Relaxed structures from a DFT study of N on O's site in HfO2 (P21/c)

They can include metastable forms and reference structures, such as a clean host or a free molecule. Learned potentials proposed many of the starting structures, and made any amorphous part.

A periodic cell (Hf48NO95, charge +3, net moment 2 μB), relaxed in HSE06:
144
Lattice="-4.2489 10.3633 -5.2169 4.2489 10.3633 5.2169 11.0918 -5.1816 -5.2374" pbc="T T T"
Hf 7.524 5.185 -8.982
O 6.274 6.49 -7.887
O 6.649 3.839 -7.717
O 6.616 9.048 -7.736
O 8.895 6.652 -7.45
O 8.488 11.24 -7.084
O 8.476 0.892 -7.05
O 3.375 6.073 -7.044
Hf 5.042 10.174 -6.768
Hf 5.038 4.962 -6.722
Hf 7.295 2.37 -6.304
Hf 2.187 7.579 -6.325
Hf 7.171 7.681 -6.233
O 8.988 3.604 -6.072
O 9.054 -1.728 -6.033
O 3.886 3.472 -6.006
O -1.234 8.668 -5.998
O 3.905 8.655 -6.019
O 8.932 8.715 -5.979
O 10.848 1.25 -5.359
O 10.87 6.412 -5.366
O 5.721 11.604 -5.351
O 10.847 11.592 -5.353
O 5.739 1.255 -5.341
O 0.599 6.479 -5.336
O 5.701 6.451 -5.313
O 0.616 11.654 -5.319
O 6.203 3.925 -5.12
O 1.096 9.129 -5.114
O 6.201 9.086 -5.105
O 8.127 6.735 -4.638
O 8.067 1.721 -4.466
O 8.026 12.028 -4.468
O 2.918 6.894 -4.425
O 2.943 12.089 -4.438
Hf 9.761 2.818 -4.158
Hf -0.469 7.984 -4.167
Hf 9.755 7.976 -4.16
Hf 9.685 13.092 -4.17
Hf 9.766 -2.361 -4.147
Hf 4.637 2.793 -4.132
Hf 4.613 7.962 -4.108
Hf -0.263 13.224 -4.082
Hf 4.667 13.178 -4.144
Hf 6.859 0.219 -3.725
Hf 11.987 0.208 -3.72
Hf 1.754 5.4 -3.717
Hf 6.87 5.378 -3.709
Hf 11.995 5.401 -3.708
Hf 1.815 10.584 -3.716
Hf 6.85 10.566 -3.678
Hf 11.968 10.572 -3.718
Hf 6.881 15.758 -3.721
N -2.092 11.986 -3.453
O 8.578 -0.878 -3.442
O 3.437 4.259 -3.366
O 8.566 4.271 -3.403
O 8.538 9.408 -3.387
O 3.481 9.481 -3.404
O -1.676 9.692 -3.432
O 3.491 14.676 -3.411
O 8.62 14.67 -3.42
O 10.415 1.342 -2.76
O 5.297 1.332 -2.726
O 0.196 6.515 -2.737
O 5.287 6.483 -2.714
O 10.432 6.518 -2.749
O 0.312 11.705 -2.71
O 5.302 11.69 -2.726
O 10.404 11.693 -2.738
O 5.324 16.883 -2.735
O 5.788 -1.318 -2.509
O 5.777 3.846 -2.506
O 0.651 3.857 -2.537
O 10.896 3.855 -2.538
O 0.65 9.011 -2.511
O 5.781 9.011 -2.501
O 10.901 9.035 -2.521
O 0.708 14.234 -2.496
O 5.809 14.209 -2.517
O 7.615 0.896 -1.853
O 7.658 6.119 -1.887
O 2.492 6.003 -1.806
O 12.751 6.066 -1.841
O 2.526 11.211 -1.791
O 7.63 11.256 -1.841
O 2.526 16.436 -1.809
O 2.465 0.886 -1.72
Hf 4.209 -0.194 -1.519
Hf 4.21 4.945 -1.518
Hf -0.923 4.994 -1.54
Hf 9.338 4.974 -1.546
Hf -0.726 10.113 -1.495
Hf 4.228 10.139 -1.507
Hf 9.327 10.133 -1.536
Hf -0.912 15.32 -1.521
Hf 4.247 15.34 -1.544
Hf 1.271 2.458 -1.213
Hf 6.459 2.388 -1.114
Hf 11.524 2.366 -1.134
Hf 1.355 7.511 -1.089
Hf 6.446 7.558 -1.094
Hf 11.56 7.562 -1.107
Hf 1.372 12.739 -1.079
Hf 6.431 12.731 -1.092
Hf 1.326 17.9 -1.101
O 8.155 3.488 -0.806
O 13.234 3.45 -0.836
O 3.049 8.616 -0.812
O 8.141 8.677 -0.773
O 3.058 13.836 -0.818
O 3.011 3.378 -0.677
O -0.068 1.248 -0.088
O 4.883 6.438 -0.118
O 10.014 6.445 -0.126
O 4.873 11.624 -0.114
O 0.277 3.89 0.106
O 10.479 3.918 0.086
O 5.402 3.962 0.093
O 0.267 9.088 0.089
O 5.353 9.109 0.12
O 10.482 9.101 0.093
O 0.21 14.257 0.103
O 5.357 14.31 0.09
O 0.158 19.408 0.074
O 2.093 6.849 0.78
O 7.211 6.901 0.779
O 12.36 6.863 0.766
O 2.072 12.088 0.798
O 7.176 12.066 0.806
O 2.034 17.323 0.832
Hf 3.798 7.967 1.075
Hf 8.91 8.006 1.081
Hf 3.778 13.178 1.051
Hf 6.052 5.435 1.521
Hf 6.003 10.566 1.53
O 2.579 4.184 1.84
O 2.608 9.474 1.802
O 7.712 9.493 1.838
O 2.602 14.693 1.79
O 4.443 6.499 2.491
O 4.427 11.708 2.477
O 4.915 9.021 2.721
Hf 3.332 10.122 3.656

A periodic cell (Hf48NO95, charge +1), relaxed in HSE06:
144
Lattice="-4.2489 10.3633 -5.2169 4.2489 10.3633 5.2169 11.0918 -5.1816 -5.2374" pbc="T T T"
Hf 7.657 5.293 -8.924
O 6.124 6.474 -7.938
O 6.612 9.088 -7.764
O 6.663 3.867 -7.715
O 8.68 6.187 -7.228
O 8.481 0.891 -7.047
O 3.353 6.055 -7.041
O 8.467 11.246 -7.049
Hf 5.063 10.165 -6.761
Hf 5.062 4.984 -6.733
Hf 7.341 7.628 -6.441
Hf 7.296 2.378 -6.306
Hf 2.19 7.57 -6.322
O 9.031 8.689 -6.051
O 9.059 -1.73 -6.039
O 3.89 3.476 -5.997
O 8.996 3.541 -6.047
O -1.198 8.63 -6.036
O 3.908 8.65 -6.035
O 10.85 1.256 -5.362
O 10.871 6.408 -5.359
O 5.757 6.457 -5.363
O 5.728 11.622 -5.353
O 10.85 11.619 -5.35
O 5.736 1.255 -5.335
O 0.632 6.447 -5.349
O 0.584 11.627 -5.29
O 6.247 9.1 -5.16
O 6.207 3.927 -5.107
O 1.111 9.11 -5.119
O 8.103 6.83 -4.571
O 8.044 12.063 -4.455
O 8.058 1.719 -4.45
O 2.955 6.883 -4.427
O 2.941 12.08 -4.432
Hf 9.761 2.82 -4.155
Hf -0.461 7.975 -4.159
Hf 4.68 7.971 -4.165
Hf 9.762 7.978 -4.173
Hf 9.731 13.148 -4.159
Hf 9.788 -2.368 -4.145
Hf 4.646 2.8 -4.128
Hf 4.659 13.172 -4.148
Hf -0.474 13.165 -3.985
Hf 6.865 0.217 -3.706
Hf 11.996 0.236 -3.726
Hf 1.772 5.403 -3.717
Hf 6.88 5.416 -3.733
Hf 11.993 5.398 -3.71
Hf 1.797 10.572 -3.714
Hf 6.873 10.564 -3.721
Hf 11.974 10.575 -3.72
Hf 6.881 15.762 -3.718
O 8.575 -0.882 -3.439
O 8.577 4.295 -3.414
O -1.614 9.514 -3.449
O 3.503 9.483 -3.436
O 8.582 9.457 -3.422
O 3.475 14.668 -3.42
O 8.588 14.654 -3.412
O 3.43 4.241 -3.341
N -2.396 12.266 -3.194
O 5.287 1.332 -2.712
O 10.412 1.363 -2.749
O 0.206 6.506 -2.74
O 5.291 6.484 -2.731
O 10.437 6.525 -2.745
O 0.257 11.665 -2.695
O 5.315 11.686 -2.744
O 10.415 11.711 -2.734
O 5.309 16.88 -2.745
O 5.781 -1.328 -2.51
O 5.77 3.845 -2.488
O 0.65 3.856 -2.544
O 10.9 3.868 -2.525
O 0.702 9.001 -2.51
O 5.806 9.009 -2.529
O 10.907 9.039 -2.511
O 0.665 14.191 -2.488
O 5.792 14.204 -2.518
O 7.647 6.105 -1.873
O 7.603 0.888 -1.829
O 2.486 5.989 -1.779
O 12.761 6.068 -1.834
O 2.529 11.217 -1.809
O 7.628 11.243 -1.838
O 2.506 16.407 -1.816
O 2.457 0.867 -1.729
Hf 4.211 -0.2 -1.515
Hf 4.203 4.914 -1.484
Hf -0.914 4.993 -1.538
Hf 9.328 4.972 -1.545
Hf -0.773 10.087 -1.536
Hf 4.239 10.141 -1.545
Hf 9.33 10.139 -1.539
Hf 4.234 15.334 -1.547
Hf -0.894 15.369 -1.528
Hf 1.259 2.45 -1.218
Hf 6.421 2.385 -1.077
Hf 11.535 2.383 -1.118
Hf 1.358 7.532 -1.089
Hf 6.437 7.548 -1.106
Hf 11.564 7.561 -1.106
Hf 1.346 12.724 -1.08
Hf 6.445 12.732 -1.1
Hf 1.337 17.913 -1.097
O 8.138 3.486 -0.806
O 13.255 3.472 -0.829
O 3.069 8.622 -0.827
O 8.145 8.66 -0.798
O 3.051 13.825 -0.824
O 2.98 3.337 -0.662
O -0.053 1.263 -0.097
O 4.872 6.43 -0.125
O 10.004 6.445 -0.132
O 4.881 11.62 -0.132
O 0.28 3.914 0.094
O 5.333 3.921 0.125
O 10.466 3.926 0.089
O 0.263 9.088 0.1
O 5.364 9.109 0.101
O 10.473 9.102 0.097
O 0.244 14.277 0.113
O 5.358 14.3 0.092
O 0.208 19.443 0.089
O 2.058 6.943 0.805
O 7.191 6.887 0.776
O 12.344 6.875 0.765
O 2.076 12.081 0.794
O 7.18 12.07 0.805
O 2.066 17.266 0.795
Hf 3.777 13.179 1.042
Hf 3.799 7.988 1.072
Hf 8.898 7.997 1.073
Hf 6.015 5.398 1.509
Hf 6.007 10.569 1.516
O 2.688 4.455 1.755
O 2.626 9.497 1.804
O 7.717 9.5 1.816
O 2.604 14.682 1.796
O 4.463 6.532 2.493
O 4.429 11.71 2.461
O 4.926 9.036 2.713
Hf 3.361 10.135 3.677

A periodic cell (Hf48NO95, charge +2, net moment 1 μB), relaxed in HSE06:
144
Lattice="-4.2489 10.3633 -5.2169 4.2489 10.3633 5.2169 11.0918 -5.1816 -5.2374" pbc="T T T"
Hf 7.654 5.326 -8.916
O 6.148 6.501 -7.948
O 6.642 3.848 -7.725
O 6.641 9.026 -7.741
O 8.551 6.183 -7.21
O 8.458 0.907 -7.063
O 8.503 11.242 -7.078
O 3.36 6.038 -7.036
Hf 5.087 10.15 -6.752
Hf 5.061 4.956 -6.739
Hf 7.286 2.394 -6.304
Hf 2.211 7.537 -6.312
Hf 7.31 7.562 -6.33
O 9.033 -1.705 -6.029
O 3.892 3.448 -6.004
O 8.987 3.527 -6.017
O -1.164 8.61 -6.03
O 3.916 8.639 -6.039
O 9 8.682 -6.003
O 10.842 1.255 -5.351
O 10.866 6.435 -5.358
O 5.741 11.625 -5.35
O 10.848 11.606 -5.362
O 10.908 -3.88 -5.317
O 5.729 1.266 -5.33
O 0.636 6.436 -5.335
O 5.749 6.437 -5.348
O 0.728 11.62 -5.338
O 6.202 3.922 -5.113
O 1.128 9.101 -5.106
O 6.226 9.106 -5.125
N -1.833 11.623 -4.756
O 8.084 6.842 -4.487
O 8.054 12.056 -4.456
O 8.056 1.718 -4.445
O 2.952 6.893 -4.432
O 2.966 12.101 -4.415
Hf 9.767 2.822 -4.15
Hf 4.672 7.978 -4.155
Hf 9.761 7.984 -4.15
Hf 9.738 13.148 -4.158
Hf -0.352 13.194 -4.151
Hf 9.73 -2.377 -4.129
Hf 4.634 2.792 -4.124
Hf -0.477 7.977 -4.135
Hf 4.673 13.175 -4.14
Hf 6.876 0.231 -3.714
Hf 11.987 0.219 -3.701
Hf 1.762 5.419 -3.716
Hf 6.878 5.385 -3.712
Hf 11.999 5.395 -3.718
Hf 1.792 10.591 -3.698
Hf 6.872 10.57 -3.704
Hf 11.955 10.581 -3.732
Hf 6.865 15.758 -3.713
O 8.579 -0.866 -3.425
O 3.454 4.298 -3.404
O 8.583 4.293 -3.398
O -1.683 9.444 -3.394
O 3.485 9.484 -3.434
O 8.567 9.452 -3.387
O 3.492 14.691 -3.425
O 8.585 14.66 -3.419
O 5.281 1.319 -2.708
O 10.428 1.337 -2.741
O 0.184 6.527 -2.727
O 5.305 6.494 -2.737
O 10.448 6.514 -2.736
O 0.214 11.717 -2.739
O 5.313 11.691 -2.736
O 10.398 11.7 -2.738
O 5.307 16.887 -2.732
O 5.791 -1.338 -2.496
O 5.778 3.84 -2.508
O 0.616 3.899 -2.53
O 10.916 3.856 -2.521
O 0.658 9.047 -2.507
O 5.788 9.011 -2.518
O 10.897 9.035 -2.508
O 0.694 14.228 -2.504
O 5.793 14.206 -2.503
O 7.623 0.878 -1.83
O 2.49 6.048 -1.818
O 7.642 6.085 -1.836
O 12.785 6.09 -1.84
O 2.509 11.237 -1.82
O 7.612 11.244 -1.809
O 2.506 16.415 -1.816
Hf 4.206 10.136 -1.566
Hf 4.334 -0.254 -1.451
Hf -0.96 5.026 -1.541
Hf 4.212 4.976 -1.548
Hf 9.351 4.978 -1.537
Hf -0.896 10.161 -1.546
Hf 9.329 10.154 -1.53
Hf -0.892 15.312 -1.53
Hf 4.229 15.338 -1.538
Hf 6.488 2.389 -1.107
Hf 11.553 2.373 -1.116
Hf 1.19 2.574 -1.126
Hf 6.451 7.547 -1.111
Hf 1.313 7.565 -1.098
Hf 11.555 7.564 -1.106
Hf 1.33 12.738 -1.09
Hf 6.432 12.74 -1.09
Hf 1.34 17.914 -1.093
O 2.458 0.832 -0.839
O 3.002 3.433 -0.802
O 8.175 3.486 -0.805
O 13.27 3.473 -0.833
O 3.033 8.636 -0.813
O 3.049 13.831 -0.806
O 8.115 8.707 -0.742
O 4.884 6.44 -0.132
O 9.973 6.469 -0.118
O 4.857 11.604 -0.142
O 0.251 3.918 0.109
O 5.354 3.937 0.093
O 10.488 3.936 0.09
O 0.245 9.102 0.108
O 5.332 9.093 0.066
O 10.46 9.114 0.11
O 0.236 14.275 0.106
O 5.352 14.286 0.106
O 0.218 19.453 0.099
O 2.075 6.876 0.786
O 7.173 6.945 0.812
O 12.299 6.891 0.78
O 2.099 12.068 0.788
O 2.062 17.256 0.787
O 7.141 12.071 0.879
Hf 3.767 7.959 1.069
Hf 8.886 8.02 1.098
Hf 3.774 13.189 1.051
Hf 5.945 10.495 1.389
Hf 6.031 5.416 1.52
O 2.568 4.185 1.806
O 2.65 9.504 1.809
O 2.584 14.677 1.796
O 7.675 9.591 1.93
O 4.44 6.517 2.482
O 4.642 11.708 2.518
O 4.957 9.05 2.706
Hf 3.369 10.14 3.698

A periodic cell (Hf48NO95, net moment 1 μB), relaxed in HSE06:
144
Lattice="-4.2489 10.3633 -5.2169 4.2489 10.3633 5.2169 11.0918 -5.1816 -5.2374" pbc="T T T"
Hf 7.691 5.356 -8.912
O 6.159 6.512 -7.949
O 6.631 3.822 -7.716
O 6.655 9.022 -7.731
O 8.479 0.862 -7.039
O 3.362 6.044 -7.028
O 8.443 6.008 -6.998
O 8.484 11.227 -7.043
Hf 5.089 10.143 -6.756
Hf 5.078 4.961 -6.744
Hf 7.307 2.367 -6.312
Hf 2.195 7.556 -6.31
Hf 7.305 7.55 -6.314
O 9.027 -1.722 -6.038
O 9.035 3.444 -6.047
O 3.911 3.453 -6.028
O -1.2 8.639 -6.025
O 3.914 8.64 -6.034
O 9.028 8.633 -6.042
O 10.826 -3.931 -5.349
O 10.857 1.247 -5.348
O 5.739 1.254 -5.338
O 0.626 6.44 -5.333
O 5.736 6.435 -5.339
O 10.851 6.436 -5.347
O 0.626 11.628 -5.33
O 5.739 11.616 -5.343
O 10.851 11.612 -5.349
O 6.222 3.923 -5.115
O 1.108 9.112 -5.11
O 6.221 9.105 -5.117
O 8.049 1.721 -4.424
O 2.934 6.91 -4.422
O 8.041 6.914 -4.416
N -2.155 12.08 -4.381
O 2.934 12.09 -4.42
O 8.043 12.079 -4.431
Hf 9.768 -2.384 -4.152
Hf 9.77 2.804 -4.151
Hf 4.654 2.806 -4.137
Hf -0.462 7.991 -4.134
Hf 4.655 7.988 -4.142
Hf 9.766 7.986 -4.147
Hf -0.396 13.203 -4.132
Hf 4.657 13.168 -4.142
Hf 9.755 13.155 -4.148
Hf 6.877 0.213 -3.703
Hf 11.99 0.21 -3.714
Hf 1.761 5.401 -3.7
Hf 6.876 5.395 -3.708
Hf 11.987 5.395 -3.714
Hf 1.765 10.581 -3.692
Hf 6.871 10.574 -3.704
Hf 11.987 10.575 -3.713
Hf 6.874 15.758 -3.706
O 8.596 -0.87 -3.428
O 3.486 4.325 -3.431
O 8.599 4.315 -3.433
O -1.642 9.505 -3.422
O 3.483 9.495 -3.417
O 8.594 9.496 -3.427
O 3.49 14.682 -3.422
O 8.593 14.674 -3.426
O 5.309 1.333 -2.725
O 10.425 1.331 -2.739
O 0.191 6.522 -2.722
O 5.315 6.522 -2.733
O 10.42 6.514 -2.737
O 0.217 11.71 -2.71
O 5.308 11.697 -2.73
O 10.419 11.687 -2.737
O 5.309 16.881 -2.73
O 5.792 -1.335 -2.505
O 5.792 3.846 -2.513
O 10.903 3.843 -2.515
O 0.673 3.863 -2.508
O 0.67 9.033 -2.501
O 5.791 9.03 -2.503
O 10.901 9.024 -2.512
O 0.693 14.226 -2.494
O 5.792 14.207 -2.505
O 2.505 0.863 -1.782
O 7.619 0.865 -1.815
O 7.615 6.045 -1.811
O 12.725 6.049 -1.824
O 2.507 6.063 -1.817
O 2.514 11.234 -1.805
O 7.616 11.231 -1.814
O 2.51 16.42 -1.808
Hf 4.23 -0.217 -1.524
Hf -0.892 4.964 -1.526
Hf 4.229 4.978 -1.539
Hf 9.338 4.966 -1.538
Hf 4.225 10.147 -1.526
Hf 9.336 10.148 -1.537
Hf -0.901 10.154 -1.525
Hf -0.891 15.325 -1.521
Hf 4.227 15.33 -1.53
Hf 1.341 2.383 -1.098
Hf 6.45 2.378 -1.099
Hf 11.553 2.372 -1.105
Hf 1.327 7.559 -1.088
Hf 6.446 7.559 -1.095
Hf 11.555 7.556 -1.101
Hf 1.333 12.737 -1.082
Hf 6.441 12.736 -1.091
Hf 1.328 17.919 -1.085
O 3.072 3.479 -0.826
O 8.173 3.451 -0.822
O 13.269 3.456 -0.821
O 3.046 8.644 -0.805
O 8.164 8.643 -0.813
O 3.051 13.825 -0.807
O 4.877 6.449 -0.118
O 9.987 6.437 -0.126
O 4.877 11.619 -0.116
O 0.255 3.911 0.116
O 10.473 3.924 0.099
O 5.399 3.95 0.09
O 0.242 9.106 0.111
O 5.359 9.11 0.111
O 10.473 9.107 0.1
O 0.242 14.285 0.113
O 5.359 14.29 0.104
O 0.232 19.454 0.115
O 2.073 6.897 0.801
O 7.189 6.913 0.797
O 12.292 6.905 0.792
O 2.073 12.083 0.803
O 7.18 12.087 0.809
O 2.068 17.268 0.806
Hf 3.789 7.988 1.083
Hf 8.908 7.992 1.077
Hf 3.793 13.171 1.081
Hf 6.024 5.411 1.518
Hf 6.009 10.575 1.524
O 2.616 4.295 1.802
O 2.614 9.493 1.805
O 7.732 9.498 1.804
O 2.611 14.672 1.804
O 4.444 6.517 2.495
O 4.447 11.699 2.493
O 4.924 9.03 2.723
Hf 3.352 10.148 3.697

A periodic cell (Hf48NO95, charge -1), relaxed in HSE06:
144
Lattice="-4.2489 10.3633 -5.2169 4.2489 10.3633 5.2169 11.0918 -5.1816 -5.2374" pbc="T T T"
Hf 7.758 5.431 -8.942
O 6.157 6.515 -7.943
O 6.615 3.807 -7.714
O 6.657 9.029 -7.734
O 8.48 0.87 -7.047
O 3.361 6.046 -7.03
O 8.447 5.998 -6.98
O 8.474 11.231 -7.032
Hf 5.092 4.963 -6.758
Hf 5.086 10.145 -6.76
Hf 7.305 2.37 -6.322
Hf 7.309 7.548 -6.329
Hf 2.191 7.553 -6.307
O 9.032 8.629 -6.056
O 9.009 -1.713 -6.037
O 9.027 3.442 -6.029
O 3.911 3.458 -6.036
O -1.205 8.649 -6.019
O 3.91 8.64 -6.032
O 10.766 -3.927 -5.368
O 10.853 1.265 -5.352
O 10.853 11.622 -5.353
O 5.739 1.255 -5.347
O 0.628 6.43 -5.335
O 5.736 6.437 -5.34
O 10.851 6.441 -5.346
O 0.645 11.614 -5.341
O 5.741 11.619 -5.344
O 6.221 3.926 -5.115
O 1.105 9.104 -5.106
O 6.22 9.107 -5.123
O 8.045 1.718 -4.421
O 2.932 6.906 -4.419
O 8.037 6.92 -4.418
N -2.203 12.091 -4.398
O 2.943 12.085 -4.422
O 8.046 12.09 -4.424
Hf 9.78 -2.385 -4.155
Hf 9.766 2.802 -4.15
Hf 9.765 7.986 -4.152
Hf 4.655 2.809 -4.146
Hf -0.463 7.99 -4.129
Hf 4.653 7.988 -4.146
Hf -0.514 13.143 -4.147
Hf 4.655 13.171 -4.144
Hf 9.774 13.176 -4.147
Hf 6.876 0.212 -3.702
Hf 11.991 0.216 -3.716
Hf 1.757 5.388 -3.693
Hf 6.874 5.399 -3.711
Hf 11.985 5.4 -3.716
Hf 1.758 10.585 -3.698
Hf 6.875 10.579 -3.712
Hf 11.988 10.577 -3.716
Hf 6.874 15.764 -3.705
O 8.591 -0.874 -3.424
O 3.487 4.321 -3.431
O 8.595 4.317 -3.433
O -1.644 9.452 -3.379
O 3.482 9.496 -3.422
O 8.594 9.498 -3.436
O 3.479 14.674 -3.421
O 8.587 14.68 -3.433
O 5.31 1.337 -2.735
O 10.419 1.333 -2.738
O 0.192 6.52 -2.723
O 5.311 6.521 -2.732
O 10.411 6.515 -2.741
O 0.207 11.689 -2.71
O 5.311 11.7 -2.735
O 10.417 11.678 -2.746
O 5.304 16.881 -2.731
O 5.786 -1.335 -2.502
O 5.793 3.848 -2.517
O 10.899 3.844 -2.514
O 0.667 3.859 -2.508
O 0.687 9.028 -2.498
O 5.791 9.03 -2.51
O 10.896 9.022 -2.512
O 0.683 14.219 -2.483
O 5.786 14.211 -2.507
O 2.522 0.873 -1.852
O 7.616 0.867 -1.814
O 7.613 6.045 -1.816
O 12.712 6.045 -1.826
O 2.506 6.056 -1.81
O 2.517 11.242 -1.812
O 7.615 11.228 -1.82
O 2.507 16.42 -1.815
Hf 4.219 -0.213 -1.53
Hf -0.887 4.959 -1.525
Hf 4.232 4.968 -1.531
Hf 9.335 4.966 -1.54
Hf -0.9 10.142 -1.522
Hf 4.224 10.148 -1.534
Hf 9.335 10.147 -1.541
Hf -0.89 15.331 -1.529
Hf 4.216 15.328 -1.53
Hf 6.438 2.383 -1.092
Hf 11.556 2.376 -1.1
Hf 1.329 7.558 -1.09
Hf 6.44 7.555 -1.095
Hf 11.554 7.557 -1.098
Hf 1.327 12.741 -1.09
Hf 6.443 12.74 -1.098
Hf 1.326 17.924 -1.089
Hf 1.358 2.346 -1.029
O 3.064 3.475 -0.836
O 8.169 3.455 -0.821
O 13.269 3.461 -0.822
O 3.048 8.647 -0.81
O 8.159 8.638 -0.821
O 3.048 13.827 -0.802
O 4.867 6.446 -0.118
O 9.982 6.436 -0.128
O 4.877 11.62 -0.124
O 0.221 3.95 0.106
O 5.384 3.939 0.083
O 10.47 3.928 0.099
O 0.239 9.112 0.111
O 5.358 9.107 0.1
O 10.461 9.108 0.101
O 0.238 14.289 0.117
O 5.36 14.283 0.104
O 0.243 19.469 0.104
O 2.063 6.919 0.805
O 7.181 6.895 0.79
O 12.283 6.916 0.796
O 2.071 12.083 0.802
O 7.19 12.082 0.782
O 2.076 17.252 0.792
Hf 3.789 7.992 1.081
Hf 8.897 7.984 1.074
Hf 3.796 13.168 1.094
Hf 5.997 5.384 1.514
Hf 6.008 10.584 1.514
O 2.639 4.367 1.792
O 2.608 9.494 1.798
O 7.727 9.484 1.793
O 2.603 14.663 1.808
O 4.444 6.524 2.494
O 4.437 11.684 2.486
O 4.924 9.029 2.71
Hf 3.354 10.152 3.692

A periodic cell (Hf48NO95, net moment 1 μB), relaxed in HSE06:
144
Lattice="-4.2489 10.3633 -5.2169 4.2489 10.3633 5.2169 11.0918 -5.1816 -5.2374" pbc="T T T"
Hf 7.739 5.435 -8.913
O 6.162 6.53 -7.947
O 6.648 3.846 -7.694
O 6.651 9.037 -7.73
O 8.49 11.246 -7.054
O 8.479 0.868 -7.045
O 3.365 6.056 -7.035
O 8.484 6.062 -7.015
Hf 5.083 10.15 -6.755
Hf 5.081 4.965 -6.744
Hf 7.307 2.371 -6.311
Hf 2.189 7.558 -6.31
Hf 7.298 7.564 -6.31
O -1.173 8.605 -6.056
O 9.019 -1.723 -6.043
O 3.906 3.464 -6.023
O 9.024 3.455 -6.037
O 3.91 8.643 -6.032
O 9.015 8.653 -6.033
O 10.844 -3.952 -5.36
O 10.851 1.251 -5.353
O 10.846 6.434 -5.351
O 5.741 11.625 -5.353
O 5.736 1.254 -5.337
O 0.626 6.433 -5.336
O 5.736 6.439 -5.338
O 0.621 11.619 -5.336
O 10.846 11.578 -5.349
O 6.216 3.924 -5.104
O 1.107 9.109 -5.111
O 6.215 9.111 -5.117
O 8.044 12.077 -4.45
O 8.049 1.718 -4.424
O 2.933 6.903 -4.422
O 8.039 6.911 -4.42
O -2.186 12.105 -4.417
O 2.933 12.084 -4.424
Hf 9.757 -2.371 -4.15
Hf 4.65 2.808 -4.137
Hf 9.766 2.804 -4.149
Hf -0.469 7.99 -4.144
Hf 4.649 7.989 -4.141
Hf 9.759 7.992 -4.149
Hf -0.458 13.173 -4.138
Hf 4.656 13.167 -4.149
Hf 9.767 13.168 -4.117
Hf 6.867 0.216 -3.704
Hf 11.986 0.214 -3.717
Hf 1.756 5.397 -3.702
Hf 6.872 5.397 -3.703
Hf 11.963 5.405 -3.736
Hf 1.757 10.578 -3.701
Hf 6.872 10.582 -3.711
Hf 11.98 10.576 -3.722
Hf 6.873 15.76 -3.704
O 8.587 -0.873 -3.427
O 3.476 4.314 -3.42
O 8.596 4.314 -3.428
O -1.632 9.504 -3.413
O 3.478 9.496 -3.423
O 8.588 9.497 -3.424
O 3.486 14.675 -3.434
O 8.584 14.668 -3.41
O 5.305 1.335 -2.729
O 10.423 1.339 -2.738
O 0.187 6.518 -2.729
O 5.304 6.517 -2.729
O 10.409 6.52 -2.74
O 0.19 11.7 -2.725
O 5.306 11.696 -2.736
O 10.422 11.692 -2.729
O 5.306 16.879 -2.732
O 5.786 -1.335 -2.509
O 0.671 3.848 -2.502
O 5.785 3.847 -2.502
O 10.91 3.853 -2.515
O 0.674 9.028 -2.504
O 5.786 9.028 -2.505
O 10.896 9.031 -2.514
O 0.672 14.209 -2.504
O 5.79 14.207 -2.511
O 12.719 6.072 -1.854
O 2.498 0.865 -1.811
O 7.613 0.868 -1.818
O 2.497 6.049 -1.812
O 7.612 6.047 -1.811
O 2.498 11.227 -1.812
O 7.618 11.242 -1.824
O 2.502 16.382 -1.811
Hf 4.216 -0.221 -1.531
Hf -0.897 4.966 -1.53
Hf 4.218 4.968 -1.532
Hf 9.334 4.965 -1.537
Hf -0.897 10.144 -1.527
Hf 4.218 10.147 -1.533
Hf 9.329 10.15 -1.536
Hf -0.892 15.325 -1.524
Hf 4.222 15.327 -1.536
Hf 1.329 2.375 -1.092
Hf 6.438 2.374 -1.094
Hf 11.568 2.378 -1.103
Hf 1.324 7.556 -1.095
Hf 6.438 7.557 -1.095
Hf 11.54 7.568 -1.102
Hf 1.326 12.738 -1.092
Hf 6.439 12.74 -1.096
Hf 1.318 17.915 -1.106
O 3.045 3.459 -0.815
O 8.162 3.456 -0.821
O 13.309 3.486 -0.813
O 3.047 8.636 -0.817
O 8.157 8.642 -0.815
O 3.052 13.812 -0.82
O 4.871 6.439 -0.12
O 9.983 6.44 -0.127
O 4.875 11.617 -0.124
O 0.234 3.916 0.11
O 5.354 3.925 0.104
O 10.475 3.928 0.094
O 0.238 9.104 0.106
O 5.352 9.105 0.109
O 10.468 9.106 0.098
O 0.245 14.268 0.112
O 5.355 14.286 0.103
N 0.334 19.406 0.197
O 2.065 6.906 0.796
O 7.178 6.907 0.799
O 12.298 6.894 0.776
O 2.067 12.084 0.793
O 7.18 12.084 0.794
O 2.055 17.277 0.8
Hf 3.783 7.984 1.075
Hf 8.898 7.987 1.076
Hf 3.784 13.173 1.071
Hf 6.013 5.393 1.517
Hf 6.009 10.58 1.513
O 2.612 4.314 1.797
O 2.6 9.506 1.779
O 7.726 9.498 1.79
O 2.613 14.679 1.793
O 4.443 6.517 2.485
O 4.439 11.706 2.482
O 4.897 9.038 2.721
Hf 3.317 10.185 3.64
